Relaxed point defects in Hg3I2As4O12 (P-1)

Each is one defect in a periodic cell, named by the atoms that it adds and removes. Nearby atoms may have rearranged, and its site needn't be the most stable one. Unless it was free, the lattice is the bulk crystal's, which may come from another functional.

I in place of one As atom (As15Hg12I9O48, charge -1, atomic moments summing to 0.8 μB), loosely relaxed in r2SCAN+rVV10:
84
Lattice="-9.6548 -0.0018 -0.0114 -4.8263 8.4436 -0.0205 0.2717 -1.0552 -16.8606" pbc="T T T"
Hg -4.701 7.137 -16.874
Hg -6.57 3.293 -16.83
Hg -2.431 3.347 -16.85
Hg -9.36 7.366 -16.747
I -9.074 2.09 -16.194
O -1.349 1.769 -15.752
O -8.407 0.506 -15.578
O -1.695 -0.952 -15.436
O -3.646 0.722 -15.368
O -13.274 5.838 -15.378
O -4.129 3.304 -15.317
O -6.105 4.914 -15.327
O -6.099 1.63 -15.156
O -8.571 5.852 -15.197
O -11.18 7.48 -15.244
O -10.882 4.756 -15.117
O -8.659 3.287 -14.87
As -2.081 0.553 -14.365
As -7.036 6.147 -14.289
As -4.535 1.865 -14.24
As -4.616 4.743 -14.242
As -11.811 6.078 -14.238
As -6.883 0.407 -14.034
As -9.481 4.682 -13.896
O -10.241 0.721 -13.658
O -2.974 1.812 -13.362
O -5.503 5.995 -13.322
O -12.49 7.45 -13.277
O -7.584 7.603 -13.33
O -5.293 0.597 -13.175
O -5.184 3.305 -13.225
O -3.13 4.89 -13.248
O -7.872 5.014 -13.106
O -10.373 6.03 -13.127
O -7.752 1.48 -12.992
O -9.901 3.471 -12.734
Hg -9.249 0.378 -11.726
Hg -6.801 3.248 -11.749
Hg -11.609 3.43 -11.592
Hg -8.883 7.546 -11.591
I -5.957 7.516 -9.992
I -3.858 2.926 -9.892
I -10.774 7.301 -9.792
I -8.377 2.912 -9.673
I -10.538 4.004 -7.097
I -8.001 -0.267 -6.99
I -3.142 -0.151 -7.004
I -5.633 4.166 -7.022
Hg -0.351 -0.163 -5.259
Hg -5.104 -0.145 -5.233
Hg -7.541 4.083 -5.242
Hg -2.721 4.078 -5.238
O -8.726 1.462 -3.729
O -1.518 2.418 -3.687
O -9.098 4.089 -3.745
O -4.22 4.072 -3.662
O -11.179 5.722 -3.687
O -6.341 5.685 -3.665
O -8.754 6.695 -3.681
O -1.816 -0.165 -3.609
O -6.632 -0.123 -3.645
O -3.916 1.432 -3.641
O -6.311 2.472 -3.641
O -3.918 6.707 -3.649
As -9.666 2.65 -2.734
As -9.69 5.51 -2.658
As -4.84 5.503 -2.674
As -7.259 1.291 -2.623
As -2.424 1.261 -2.586
As -4.815 2.624 -2.615
As -12.062 6.921 -2.634
As -7.28 6.872 -2.622
O -8.18 2.527 -1.663
O -10.31 4.073 -1.737
O -12.694 8.323 -1.65
O -0.885 1.445 -1.604
O -5.756 1.455 -1.557
O -3.322 2.488 -1.585
O -5.367 4.085 -1.642
O -8.187 5.65 -1.622
O -3.349 5.711 -1.596
O -10.579 6.719 -1.591
O -5.77 6.664 -1.58
O -7.85 8.29 -1.604

Hg in place of one O atom (As16Hg13I8O47, charge +2), loosely relaxed in r2SCAN+rVV10:
84
Lattice="-9.6548 -0.0018 -0.0114 -4.8263 8.4436 -0.0205 0.2717 -1.0552 -16.8606" pbc="T T T"
O -8.597 0.622 -15.485
O -3.697 0.531 -15.388
O -6.106 1.536 -15.361
O -1.297 1.644 -15.367
O -4.082 3.182 -15.412
O -10.946 4.762 -15.407
O -6.184 4.778 -15.374
O -3.736 5.807 -15.439
O -8.553 5.858 -15.358
O -11.29 7.4 -15.408
O -6.409 7.421 -15.375
O -8.823 3.247 -15.301
As -7.165 0.356 -14.512
As -2.17 0.379 -14.351
As -9.464 1.84 -14.359
As -4.565 1.778 -14.406
As -4.657 4.612 -14.408
As -11.888 5.952 -14.418
As -9.46 4.663 -14.325
As -7.052 6.052 -14.346
O -7.91 1.556 -13.367
O -3.064 1.641 -13.369
O -5.23 3.166 -13.362
O -3.162 4.788 -13.373
O -12.539 7.415 -13.419
O -0.674 0.611 -13.32
O -10.027 3.23 -13.269
O -5.553 5.79 -13.33
O -10.422 5.853 -13.343
O -7.62 7.46 -13.312
O -7.979 4.882 -13.239
Hg -5.261 0.08 -12.42
Hg -14.11 7.386 -11.926
Hg -11.649 3.238 -11.818
Hg -6.608 3.07 -11.727
Hg -8.152 5.997 -10.939
I -10.54 7.187 -10.04
I -3.79 3.129 -9.926
I -8.477 3.233 -9.882
I -5.9 7.246 -9.746
I -8.089 0.059 -7.049
I -3.221 0.203 -6.951
I -5.658 4.216 -6.976
I -10.509 4.441 -7.022
Hg -2.683 4.238 -5.154
Hg -5.083 0.023 -5.128
Hg -0.255 0.024 -5.147
Hg -7.508 4.22 -5.146
O -6.619 0.012 -3.596
O -1.767 0.018 -3.584
O -8.713 1.628 -3.584
O -3.883 1.615 -3.569
O -11.127 2.639 -3.593
O -6.294 2.62 -3.579
O -9.026 4.242 -3.606
O -4.193 4.223 -3.59
O -11.132 5.844 -3.601
O -6.304 5.835 -3.603
O -13.549 6.845 -3.612
O -8.716 6.86 -3.606
As -7.218 1.435 -2.56
As -2.383 1.443 -2.56
As -9.627 2.828 -2.571
As -4.804 2.81 -2.552
As -4.807 5.646 -2.58
As -9.637 5.667 -2.582
As -12.056 7.04 -2.588
As -7.215 7.04 -2.591
O -7.804 0.018 -1.562
O -2.943 0.018 -1.554
O -10.197 4.249 -1.569
O -5.385 4.234 -1.562
O -10.548 1.638 -1.52
O -5.724 1.613 -1.504
O -8.129 2.648 -1.517
O -3.307 2.632 -1.503
O -12.97 5.842 -1.539
O -8.145 5.861 -1.535
O -5.731 6.835 -1.533
O -10.558 6.862 -1.535
Hg -4.801 -0.002 -0.11
Hg -12.066 4.244 -0.114
Hg -7.268 4.272 -0.098
Hg -4.887 8.435 -0.137

Hg in place of one O atom (As16Hg13I8O47, charge +4), loosely relaxed in r2SCAN+rVV10:
84
Lattice="-9.6548 -0.0018 -0.0114 -4.8263 8.4436 -0.0205 0.2717 -1.0552 -16.8606" pbc="T T T"
O -8.665 0.477 -15.476
O -4.048 3.166 -15.471
O -6.149 4.681 -15.451
O -8.57 5.714 -15.485
O -3.738 0.479 -15.409
O -8.89 3.077 -15.368
O -10.981 4.663 -15.448
O -3.734 5.793 -15.409
O -11.301 7.325 -15.368
O -6.472 7.325 -15.423
O -1.404 1.548 -15.334
O -6.087 1.362 -15.032
As -7.288 0.195 -14.461
As -4.48 1.814 -14.47
As -2.245 0.239 -14.354
As -9.55 1.714 -14.366
As -9.472 4.53 -14.422
As -4.65 4.585 -14.415
As -11.853 5.86 -14.408
As -7.087 5.917 -14.446
O -5.185 3.1 -13.363
O -7.975 4.713 -13.411
O -3.163 4.714 -13.379
O -10.379 5.708 -13.378
O -5.592 5.719 -13.379
O -7.705 7.284 -13.388
O -0.771 0.485 -13.316
O -8.017 1.413 -13.338
O -3.254 1.411 -13.274
O -10.057 3.108 -13.314
O -12.441 7.32 -13.303
Hg -6.828 3.186 -11.92
Hg -4.476 7.307 -11.874
Hg -11.595 3.19 -11.828
Hg -8.474 6.736 -11.215
I -5.922 -0.087 -10.564
I -8.562 3.985 -10.077
I -3.62 3.881 -9.962
I -6.089 7.576 -9.829
Hg -5.215 1.625 -8.473
I -8.057 -0.149 -7.101
I -5.685 4.052 -7.057
I -3.26 0.228 -6.956
I -10.331 4.28 -6.948
Hg -9.732 0.027 -5.092
Hg -5.075 -0.043 -5.056
Hg -7.53 4.085 -5.146
Hg -2.545 4.21 -5.097
O -1.749 -0.005 -3.655
O -6.292 5.793 -3.676
O -8.711 6.817 -3.665
O -6.633 -0.021 -3.583
O -3.866 1.589 -3.607
O -11.097 2.608 -3.585
O -6.29 2.572 -3.59
O -9.017 4.2 -3.581
O -4.182 4.188 -3.645
O -11.119 5.817 -3.599
O -13.525 6.809 -3.632
O -8.692 1.607 -3.548
As -7.201 7.01 -2.666
As -2.366 1.402 -2.587
As -4.786 2.779 -2.584
As -9.622 5.641 -2.592
As -4.8 5.602 -2.629
As -12.054 7.003 -2.572
As -7.198 1.4 -2.529
As -9.618 2.8 -2.535
O -2.935 -0.023 -1.617
O -10.171 4.228 -1.55
O -5.382 4.199 -1.606
O -12.976 5.802 -1.559
O -8.125 5.848 -1.587
O -5.728 6.798 -1.604
O -7.792 -0.018 -1.542
O -10.542 1.598 -1.516
O -5.696 1.585 -1.508
O -8.108 2.617 -1.48
O -3.296 2.595 -1.537
O -10.544 6.83 -1.544
Hg -12.032 4.176 -0.172
Hg -4.911 8.336 -0.176
Hg -9.616 8.388 -0.151
Hg -7.286 4.255 -0.136

Hg in place of one O atom (As16Hg13I8O47, charge -2), loosely relaxed in r2SCAN+rVV10:
84
Lattice="-9.6548 -0.0018 -0.0114 -4.8263 8.4436 -0.0205 0.2717 -1.0552 -16.8606" pbc="T T T"
Hg -6.981 3.276 -16.869
Hg -9.324 7.368 -16.868
Hg -9.334 -1.019 -16.807
Hg -11.718 3.179 -16.834
O -6.025 1.719 -15.598
O -8.37 5.755 -15.464
O -8.377 0.575 -15.366
O -3.602 0.569 -15.441
O -10.829 1.557 -15.367
O -8.794 3.171 -15.391
O -3.862 3.21 -15.408
O -10.807 4.816 -15.428
O -5.935 4.838 -15.429
O -13.199 5.835 -15.398
O -11.107 7.442 -15.449
O -6.332 7.419 -15.426
As -6.818 0.477 -14.364
As -4.565 1.816 -14.444
As -9.309 4.601 -14.369
As -4.467 4.616 -14.355
As -6.9 5.987 -14.378
As -11.683 6.061 -14.382
As -2.129 0.352 -14.346
As -9.32 1.764 -14.33
O -5.105 3.22 -13.39
O -12.611 4.825 -13.351
O -7.797 4.763 -13.376
O -10.19 5.838 -13.378
O -5.385 5.845 -13.353
O -7.537 7.381 -13.405
O -12.252 7.469 -13.373
O -0.607 0.558 -13.29
O -3.08 1.544 -13.34
O -7.826 1.651 -13.324
O -9.969 3.195 -13.349
Hg -11.669 3.293 -11.829
Hg -14.097 7.442 -11.804
Hg -8.919 7.023 -11.278
Hg -6.861 3.012 -11.172
Hg -5.352 0.862 -11.115
I -9.181 4.213 -10.096
I -12.13 6.599 -10.025
I -6.334 7.065 -9.755
I -3.128 2.546 -9.544
I -3.613 -0.382 -7.161
I -8.37 -0.176 -7.121
I -5.825 3.863 -7.107
I -10.518 4.384 -6.897
Hg -5.225 -0.044 -5.159
Hg -7.55 4.191 -5.169
Hg -0.323 0.046 -5.101
Hg -2.741 4.247 -5.112
O -6.67 -0.002 -3.568
O -1.841 0.011 -3.582
O -8.746 1.607 -3.589
O -3.922 1.607 -3.592
O -11.155 2.611 -3.592
O -6.343 2.605 -3.589
O -9.056 4.225 -3.583
O -4.263 4.22 -3.617
O -11.157 5.839 -3.588
O -6.339 5.835 -3.606
O -13.57 6.828 -3.601
O -8.747 6.837 -3.584
As -9.664 2.794 -2.553
As -4.847 2.796 -2.56
As -9.667 5.649 -2.559
As -4.843 5.645 -2.563
As -7.248 7.027 -2.568
As -7.257 1.427 -2.537
As -2.434 1.435 -2.544
As -12.088 7.017 -2.55
O -3.013 0.005 -1.555
O -10.254 4.225 -1.565
O -5.426 4.226 -1.587
O -7.851 -0.001 -1.546
O -10.582 1.591 -1.524
O -5.746 1.587 -1.529
O -8.174 2.626 -1.519
O -3.335 2.649 -1.529
O -12.991 5.801 -1.537
O -8.16 5.821 -1.524
O -10.578 6.851 -1.523
O -5.746 6.863 -1.539

Hg in place of one O atom (As16Hg13I8O47, charge +1, atomic moments summing to 0.7 μB), loosely relaxed in r2SCAN+rVV10:
84
Lattice="-9.6548 -0.0018 -0.0114 -4.8263 8.4436 -0.0205 0.2717 -1.0552 -16.8606" pbc="T T T"
O -8.616 0.622 -15.576
O -11.272 7.402 -15.462
O -1.305 1.648 -15.4
O -8.831 3.238 -15.375
O -10.919 4.77 -15.441
O -6.132 4.799 -15.389
O -3.696 5.787 -15.443
O -8.511 5.864 -15.41
O -6.403 7.437 -15.405
O -3.695 0.551 -15.347
O -6.09 1.527 -15.343
O -4.079 3.157 -15.335
As -7.199 0.347 -14.611
As -9.468 1.846 -14.408
As -4.63 4.613 -14.374
As -9.417 4.672 -14.377
As -11.844 5.955 -14.433
As -7.018 6.065 -14.354
As -2.165 0.385 -14.346
As -4.572 1.753 -14.281
O -12.488 7.444 -13.466
O -0.633 0.603 -13.369
O -7.904 1.547 -13.45
O -3.117 4.814 -13.363
O -10.37 5.866 -13.384
O -2.99 1.661 -13.34
O -9.999 3.237 -13.324
O -5.229 3.217 -13.291
O -7.932 4.842 -13.338
O -5.509 5.838 -13.342
O -7.595 7.461 -13.329
Hg -5.243 0.113 -12.326
Hg -14.006 7.444 -11.865
Hg -6.763 3.195 -11.783
Hg -11.564 3.253 -11.79
Hg -8.246 6.015 -10.658
I -10.964 7.296 -10.075
I -8.557 2.797 -9.9
I -3.754 3.237 -9.925
I -5.809 7.555 -9.689
I -3.266 0.125 -7.005
I -5.71 4.228 -7.021
I -10.514 4.28 -7.045
I -7.989 0.015 -6.924
Hg -5.116 0.013 -5.153
Hg -7.535 4.206 -5.163
Hg -2.676 4.23 -5.156
Hg -0.241 0.016 -5.135
O -6.618 0.013 -3.561
O -1.782 0.008 -3.601
O -8.717 1.623 -3.566
O -3.892 1.609 -3.579
O -11.127 2.628 -3.597
O -6.303 2.617 -3.571
O -9.037 4.235 -3.598
O -4.197 4.221 -3.596
O -11.143 5.843 -3.592
O -6.305 5.828 -3.616
O -13.546 6.846 -3.595
O -8.73 6.849 -3.612
As -2.387 1.436 -2.569
As -9.635 2.823 -2.555
As -4.809 2.802 -2.556
As -4.811 5.642 -2.584
As -9.65 5.659 -2.573
As -12.054 7.04 -2.562
As -7.229 7.027 -2.606
As -7.227 1.436 -2.537
O -2.953 0.009 -1.571
O -10.22 4.242 -1.566
O -5.386 4.231 -1.565
O -7.815 0.016 -1.539
O -10.556 1.621 -1.524
O -5.725 1.615 -1.494
O -3.312 2.627 -1.514
O -8.131 2.658 -1.504
O -12.978 5.832 -1.53
O -8.145 5.845 -1.545
O -5.743 6.828 -1.546
O -10.555 6.861 -1.522
Hg -4.769 0.028 -0.077
Hg -2.466 4.243 -0.063
Hg -7.231 4.283 -0.061
Hg -4.919 8.387 -0.122

Hg in place of one O atom (As16Hg13I8O47, charge +3, atomic moments summing to 0.7 μB), loosely relaxed in r2SCAN+rVV10:
84
Lattice="-9.6548 -0.0018 -0.0114 -4.8263 8.4436 -0.0205 0.2717 -1.0552 -16.8606" pbc="T T T"
O -8.604 0.501 -15.487
O -4.012 3.183 -15.493
O -10.916 4.683 -15.454
O -6.105 4.702 -15.459
O -8.518 5.724 -15.481
O -3.683 0.506 -15.431
O -8.834 3.089 -15.37
O -3.677 5.798 -15.43
O -11.249 7.34 -15.371
O -6.42 7.342 -15.444
O -1.346 1.565 -15.347
O -6.032 1.369 -15.028
As -7.242 0.208 -14.453
As -4.423 1.833 -14.479
As -2.195 0.252 -14.363
As -9.501 1.726 -14.36
As -9.41 4.539 -14.414
As -4.608 4.606 -14.423
As -11.805 5.869 -14.417
As -7.031 5.94 -14.436
O -5.139 3.121 -13.386
O -7.917 4.724 -13.401
O -3.108 4.716 -13.403
O -10.329 5.721 -13.378
O -5.529 5.749 -13.391
O -7.657 7.308 -13.414
O -0.717 0.494 -13.331
O -7.971 1.43 -13.34
O -3.196 1.437 -13.29
O -10.017 3.126 -13.32
O -12.406 7.322 -13.319
Hg -11.534 3.248 -11.778
Hg -6.698 3.162 -11.843
Hg -14.036 7.336 -11.807
Hg -8.765 6.6 -11.305
I -5.942 0.041 -10.571
I -8.539 3.777 -10.03
I -3.663 3.848 -10.002
I -6.231 7.495 -9.91
Hg -5.989 1.793 -8.205
I -8.205 -0.227 -7.147
I -3.424 0.327 -7.093
I -10.39 4.26 -6.98
I -5.674 4.426 -6.996
Hg -5.052 -0.057 -5.082
Hg -0.179 -0.013 -5.098
Hg -7.526 4.188 -5.143
Hg -2.588 4.175 -5.115
O -8.712 6.794 -3.651
O -6.622 -0.048 -3.598
O -1.77 -0.029 -3.626
O -8.704 1.57 -3.568
O -3.875 1.567 -3.597
O -11.11 2.58 -3.591
O -6.296 2.56 -3.599
O -9.025 4.176 -3.597
O -4.191 4.17 -3.623
O -11.127 5.787 -3.606
O -6.295 5.783 -3.644
O -13.536 6.789 -3.624
As -7.204 1.376 -2.553
As -2.38 1.386 -2.575
As -9.621 2.767 -2.555
As -4.798 2.758 -2.578
As -9.631 5.613 -2.595
As -4.803 5.587 -2.604
As -12.054 6.98 -2.583
As -7.21 6.987 -2.632
O -7.792 -0.04 -1.556
O -2.948 -0.042 -1.595
O -10.178 4.196 -1.565
O -5.393 4.178 -1.589
O -12.972 5.781 -1.551
O -8.135 5.813 -1.576
O -5.732 6.78 -1.574
O -10.546 1.576 -1.52
O -5.708 1.558 -1.514
O -8.112 2.594 -1.504
O -3.306 2.579 -1.529
O -10.548 6.805 -1.549
Hg -12.009 4.168 -0.154
Hg -4.889 8.339 -0.159
Hg -7.276 4.233 -0.114
Hg -9.619 8.375 -0.13

Hg in place of one O atom (As16Hg13I8O47, charge -1, atomic moments summing to 0.7 μB), loosely relaxed in r2SCAN+rVV10:
84
Lattice="-9.6548 -0.0018 -0.0114 -4.8263 8.4436 -0.0205 0.2717 -1.0552 -16.8606" pbc="T T T"
Hg -11.753 3.166 -16.854
Hg -9.354 -1.041 -16.836
O -6.057 1.715 -15.595
O -8.405 0.56 -15.366
O -3.624 0.557 -15.429
O -1.209 1.573 -15.351
O -8.802 3.163 -15.374
O -3.889 3.194 -15.37
O -10.829 4.801 -15.404
O -5.958 4.828 -15.414
O -13.219 5.833 -15.393
O -8.391 5.756 -15.444
O -11.119 7.428 -15.439
O -6.345 7.419 -15.41
As -6.84 0.464 -14.395
As -4.594 1.787 -14.429
As -9.324 4.594 -14.371
As -4.484 4.616 -14.351
As -11.707 6.046 -14.375
As -6.911 5.993 -14.377
As -2.149 0.352 -14.336
As -9.35 1.751 -14.339
O -5.134 3.222 -13.366
O -7.809 4.758 -13.364
O -10.201 5.828 -13.359
O -7.563 7.376 -13.393
O -12.256 7.467 -13.363
O -0.625 0.561 -13.294
O -3.109 1.527 -13.317
O -7.841 1.635 -13.331
O -9.966 3.19 -13.327
O -12.633 4.824 -13.337
O -5.405 5.837 -13.339
Hg -11.618 3.212 -11.846
Hg -14.004 7.378 -11.806
Hg -6.844 3.111 -11.581
Hg -9.011 6.902 -11.351
Hg -5.344 0.938 -11.011
I -8.883 4.128 -10.028
I -11.987 6.582 -9.983
I -6.399 7.439 -9.943
I -3.151 2.755 -9.528
I -3.593 -0.265 -7.141
I -8.36 -0.122 -7.115
I -5.736 4.049 -7.073
I -10.432 4.378 -6.862
Hg -7.529 4.196 -5.157
Hg -5.211 -0.052 -5.133
Hg -0.324 0.022 -5.102
Hg -2.731 4.234 -5.124
O -6.671 -0.019 -3.568
O -1.839 -0.003 -3.583
O -8.75 1.592 -3.582
O -3.921 1.594 -3.588
O -11.157 2.603 -3.586
O -6.344 2.591 -3.589
O -9.049 4.21 -3.57
O -4.256 4.206 -3.614
O -11.158 5.821 -3.58
O -6.338 5.825 -3.6
O -13.569 6.814 -3.596
O -8.749 6.823 -3.578
As -4.847 2.783 -2.561
As -9.668 5.632 -2.553
As -4.841 5.629 -2.563
As -7.248 7.016 -2.566
As -7.26 1.412 -2.538
As -2.432 1.424 -2.543
As -9.665 2.784 -2.549
As -12.087 7.002 -2.547
O -3.007 -0.006 -1.552
O -10.252 4.212 -1.553
O -5.424 4.213 -1.585
O -7.848 -0.016 -1.543
O -10.584 1.581 -1.518
O -5.748 1.575 -1.528
O -8.175 2.607 -1.512
O -3.34 2.631 -1.524
O -12.994 5.79 -1.529
O -8.162 5.816 -1.515
O -10.579 6.837 -1.516
O -5.747 6.847 -1.535
Hg -7.262 4.32 -0.035
Hg -9.602 8.421 -0.031

Hg in place of one I atom (As16Hg13I7O48, charge +1), loosely relaxed in r2SCAN+rVV10:
84
Lattice="-9.6548 -0.0018 -0.0114 -4.8263 8.4436 -0.0205 0.2717 -1.0552 -16.8606" pbc="T T T"
Hg -4.576 -1.052 -16.865
O -8.545 0.495 -15.392
O -3.727 0.502 -15.397
O -6.14 1.529 -15.403
O -1.31 1.541 -15.395
O -4.044 3.127 -15.372
O -10.951 4.715 -15.388
O -6.128 4.727 -15.406
O -8.54 5.741 -15.368
O -3.71 5.747 -15.392
O -11.287 7.342 -15.367
O -6.467 7.346 -15.374
O -8.872 3.125 -15.34
As -7.038 0.323 -14.36
As -2.221 0.326 -14.37
As -9.47 1.703 -14.369
As -4.646 1.726 -14.358
As -4.629 4.534 -14.356
As -11.869 5.928 -14.363
As -7.032 5.93 -14.361
As -9.454 4.54 -14.343
O -5.553 0.52 -13.333
O -0.732 0.518 -13.33
O -7.976 1.512 -13.331
O -3.145 1.514 -13.339
O -10.052 3.123 -13.297
O -5.247 3.135 -13.337
O -7.949 4.721 -13.301
O -3.135 4.739 -13.323
O -10.374 5.738 -13.325
O -5.543 5.747 -13.344
O -12.467 7.352 -13.329
O -7.641 7.352 -13.337
Hg -11.651 3.119 -11.852
Hg -7.007 3.123 -11.782
Hg -14.017 7.335 -11.825
Hg -9.158 7.425 -11.808
I -6.127 7.349 -9.906
I -10.885 7.417 -9.863
I -3.524 3.047 -9.775
Hg -7.303 2.37 -9.264
I -8.086 0.281 -7.083
I -5.858 4.112 -7.144
I -10.402 4.414 -6.959
I -3.129 0.076 -6.91
Hg -4.981 0.03 -5.075
Hg -0.247 0.163 -5.131
Hg -2.566 4.241 -5.07
Hg -7.516 4.251 -5.11
O -6.596 0.042 -3.612
O -1.764 0.046 -3.556
O -8.697 1.666 -3.57
O -3.852 1.655 -3.565
O -11.1 2.648 -3.557
O -6.279 2.651 -3.598
O -4.186 4.258 -3.636
O -11.094 5.878 -3.574
O -6.292 5.875 -3.601
O -13.522 6.885 -3.638
O -8.695 6.87 -3.565
O -9.013 4.265 -3.549
As -7.192 1.463 -2.558
As -4.788 2.849 -2.561
As -4.784 5.687 -2.595
As -12.034 7.076 -2.584
As -2.369 1.457 -2.514
As -9.616 2.847 -2.514
As -9.614 5.686 -2.52
As -7.199 7.067 -2.549
O -7.789 0.047 -1.572
O -5.368 4.273 -1.59
O -12.946 5.863 -1.565
O -2.957 0.042 -1.526
O -10.525 1.638 -1.486
O -5.696 1.64 -1.527
O -8.103 2.666 -1.504
O -3.29 2.682 -1.508
O -10.202 4.27 -1.523
O -8.108 5.867 -1.496
O -10.538 6.905 -1.513
O -5.69 6.887 -1.537
Hg -7.243 4.226 -0.022
Hg -2.452 4.249 -0.018
Hg -4.834 8.42 -0.023

Hg in place of one I atom (As16Hg13I7O48, charge +3), loosely relaxed in r2SCAN+rVV10:
84
Lattice="-9.6548 -0.0018 -0.0114 -4.8263 8.4436 -0.0205 0.2717 -1.0552 -16.8606" pbc="T T T"
O -3.954 3.307 -15.476
O -6.376 -0.916 -15.364
O -3.661 0.633 -15.424
O -10.894 1.697 -15.387
O -6.097 1.701 -15.438
O -10.865 4.886 -15.358
O -6.068 4.913 -15.383
O -13.287 5.945 -15.428
O -1.567 -0.955 -15.311
O -8.499 0.689 -15.312
O -8.804 3.292 -15.272
O -8.481 5.911 -15.318
As -4.557 1.903 -14.475
As -6.982 0.484 -14.363
As -2.165 0.471 -14.385
As -4.545 4.713 -14.431
As -11.773 6.114 -14.379
As -9.429 1.903 -14.306
As -9.389 4.705 -14.275
As -6.977 6.075 -14.308
O -5.489 0.747 -13.366
O -3.097 1.673 -13.381
O -5.111 3.304 -13.447
O -12.726 4.92 -13.379
O -0.699 0.695 -13.31
O -7.876 4.878 -13.252
O -10.315 5.919 -13.288
O -5.445 5.91 -13.305
O -12.375 7.517 -13.339
O -7.559 7.525 -13.277
O -7.903 1.684 -13.236
O -10.035 3.293 -13.229
Hg -2.27 3.261 -11.914
Hg -14.149 7.509 -11.94
Hg -9.23 7.586 -11.902
Hg -6.648 2.86 -11.826
I -4.476 3.346 -10.154
I -10.27 0.801 -10.001
I -10.963 7.653 -9.937
Hg -8.064 1.484 -8.256
I -7.206 4.037 -7.626
I -11.343 3.856 -7.531
I -3.107 -0.212 -6.955
I -12.903 7.546 -6.832
Hg -4.892 -0.143 -5.035
Hg -0.253 -0.129 -5.033
Hg -2.484 4.039 -5.045
Hg -7.197 4.115 -4.95
O -6.574 -0.117 -3.622
O -8.684 1.49 -3.619
O -3.848 1.505 -3.556
O -11.095 2.478 -3.567
O -6.25 2.496 -3.614
O -9.021 4.102 -3.596
O -4.171 4.111 -3.597
O -11.1 5.701 -3.609
O -6.267 5.725 -3.605
O -13.51 6.714 -3.604
O -8.674 6.7 -3.558
O -1.798 -0.109 -3.54
As -7.189 1.297 -2.576
As -9.589 2.689 -2.559
As -9.613 5.504 -2.556
As -4.763 5.526 -2.551
As -12.01 6.916 -2.583
As -2.376 1.312 -2.497
As -4.759 2.706 -2.536
As -7.197 6.917 -2.522
O -5.376 4.119 -1.571
O -12.594 8.335 -1.598
O -10.503 1.48 -1.508
O -5.691 1.489 -1.544
O -8.089 2.51 -1.55
O -3.271 2.533 -1.492
O -10.183 4.099 -1.545
O -12.922 5.717 -1.537
O -8.103 5.693 -1.505
O -10.518 6.73 -1.545
O -5.686 6.733 -1.537
O -7.778 8.333 -1.52
Hg -9.632 0.016 -0.028
Hg -7.251 4.234 -0.028
Hg -11.989 4.265 -0.041
Hg -9.648 8.395 -0.049

Hg in place of one I atom (As16Hg13I7O48, charge +2, atomic moments summing to 0.7 μB), loosely relaxed in r2SCAN+rVV10:
84
Lattice="-9.6548 -0.0018 -0.0114 -4.8263 8.4436 -0.0205 0.2717 -1.0552 -16.8606" pbc="T T T"
O -8.545 0.588 -15.375
O -3.724 0.577 -15.399
O -6.138 1.616 -15.407
O -1.298 1.634 -15.392
O -4.036 3.223 -15.392
O -10.931 4.802 -15.362
O -6.123 4.829 -15.367
O -3.7 5.848 -15.393
O -11.263 7.435 -15.369
O -8.859 3.222 -15.313
O -8.538 5.844 -15.344
O -6.453 7.426 -15.342
As -7.044 0.403 -14.359
As -2.22 0.417 -14.381
As -9.455 1.806 -14.352
As -4.63 1.815 -14.393
As -4.615 4.629 -14.37
As -11.847 6.022 -14.366
As -9.435 4.632 -14.303
As -7.038 6.014 -14.322
O -5.223 3.219 -13.355
O -5.551 0.632 -13.332
O -0.74 0.623 -13.335
O -7.962 1.596 -13.307
O -3.143 1.607 -13.347
O -10.05 3.208 -13.265
O -7.938 4.819 -13.273
O -3.131 4.833 -13.334
O -10.373 5.827 -13.296
O -5.518 5.841 -13.301
O -12.448 7.429 -13.331
O -7.616 7.457 -13.293
Hg -2.086 3.192 -11.873
Hg -4.534 7.426 -11.926
Hg -9.24 7.486 -11.881
Hg -6.68 2.861 -11.662
I -3.913 3.35 -9.959
I -0.7 0.351 -9.874
I -10.774 7.382 -9.79
Hg -7.635 1.733 -9.37
I -6.858 4.214 -7.632
I -11.018 3.971 -7.373
I -3.034 -0.066 -6.912
I -7.826 -0.026 -6.831
Hg -0.234 0.009 -5.104
Hg -4.912 -0.067 -5.049
Hg -7.279 4.136 -5.025
Hg -2.53 4.119 -5.037
O -6.569 -0.059 -3.591
O -8.683 1.548 -3.578
O -3.85 1.556 -3.555
O -11.091 2.534 -3.563
O -6.263 2.556 -3.587
O -9.008 4.152 -3.578
O -4.177 4.161 -3.606
O -11.097 5.76 -3.601
O -6.277 5.765 -3.599
O -13.514 6.78 -3.614
O -8.683 6.758 -3.566
O -1.772 -0.063 -3.548
As -4.772 5.586 -2.567
As -12.015 6.972 -2.58
As -7.191 1.354 -2.548
As -2.366 1.355 -2.505
As -9.594 2.744 -2.535
As -4.766 2.754 -2.532
As -9.61 5.56 -2.546
As -7.197 6.964 -2.538
O -7.773 -0.061 -1.557
O -5.363 4.174 -1.567
O -2.955 -0.063 -1.515
O -10.511 1.532 -1.496
O -5.69 1.545 -1.52
O -8.093 2.566 -1.513
O -3.272 2.581 -1.494
O -10.195 4.156 -1.538
O -8.103 5.749 -1.505
O -12.93 5.763 -1.548
O -10.524 6.78 -1.533
O -5.69 6.783 -1.532
Hg -7.251 4.225 -0.016
Hg -12.062 4.252 -0.03
Hg -9.673 8.407 -0.038
Hg -4.832 8.429 -0.028
